Relaxed structures from a DFT study of the recoil ejection of Cl from the surface of initially bare TiN(100), then modified (added Cl: 8.4 per nm²)

They can include metastable forms, forms that only their symmetry keeps from distorting, and reference structures, such as a clean host or a free molecule. Many lattices were held, and may come from another functional. Learned potentials proposed many of the starting structures, and made any amorphous part.

A slab (6 Cl, 32 N and 32 Ti atoms), relaxed in r2SCAN with the first 32 atoms held:
70
Lattice="8.4487 0 0 0 8.4487 0 0 0 22.7" pbc="T T F"
N 0 0 2
Ti 2.112 0 2
N 4.224 0 2
Ti 6.337 0 2
Ti 0 2.112 2
N 2.112 2.112 2
Ti 4.224 2.112 2
N 6.337 2.112 2
N 0 4.224 2
Ti 2.112 4.224 2
N 4.224 4.224 2
Ti 6.337 4.224 2
Ti 0 6.337 2
N 2.112 6.337 2
Ti 4.224 6.337 2
N 6.337 6.337 2
Ti 0 0 4.112
N 2.112 0 4.112
Ti 4.224 0 4.112
N 6.337 0 4.112
N 0 2.112 4.112
Ti 2.112 2.112 4.112
N 4.224 2.112 4.112
Ti 6.337 2.112 4.112
Ti 0 4.224 4.112
N 2.112 4.224 4.112
Ti 4.224 4.224 4.112
N 6.337 4.224 4.112
N 0 6.337 4.112
Ti 2.112 6.337 4.112
N 4.224 6.337 4.112
Ti 6.337 6.337 4.112
N 0 0 6.248
Ti 2.112 0 6.242
N 4.224 0 6.248
Ti 6.337 0 6.243
Ti 0 2.149 6.269
N 2.112 2.112 6.28
Ti 4.224 2.149 6.269
N 6.336 2.112 6.28
N 0 4.224 6.283
Ti 2.112 4.224 6.284
N 4.224 4.224 6.283
Ti 6.336 4.224 6.284
Ti 0 6.299 6.269
N 2.112 6.337 6.28
Ti 4.224 6.299 6.269
N 6.337 6.337 6.28
Ti 0 0 8.264
N 2.112 0 8.277
Ti 4.224 0 8.264
N 6.337 0 8.277
N 0 2.102 8.34
N 4.224 2.102 8.34
N 2.112 4.224 8.346
N 6.337 4.224 8.346
N 0 6.347 8.34
N 4.224 6.347 8.34
Ti 2.112 2.065 8.595
Ti 6.337 2.065 8.595
Ti 0 4.224 8.583
Ti 4.224 4.224 8.583
Ti 2.112 6.384 8.595
Ti 6.337 6.384 8.595
Cl 2.112 1.692 10.786
Cl 6.337 1.692 10.786
Cl 0 4.224 10.789
Cl 4.224 4.224 10.789
Cl 2.112 6.757 10.786
Cl 6.337 6.757 10.786
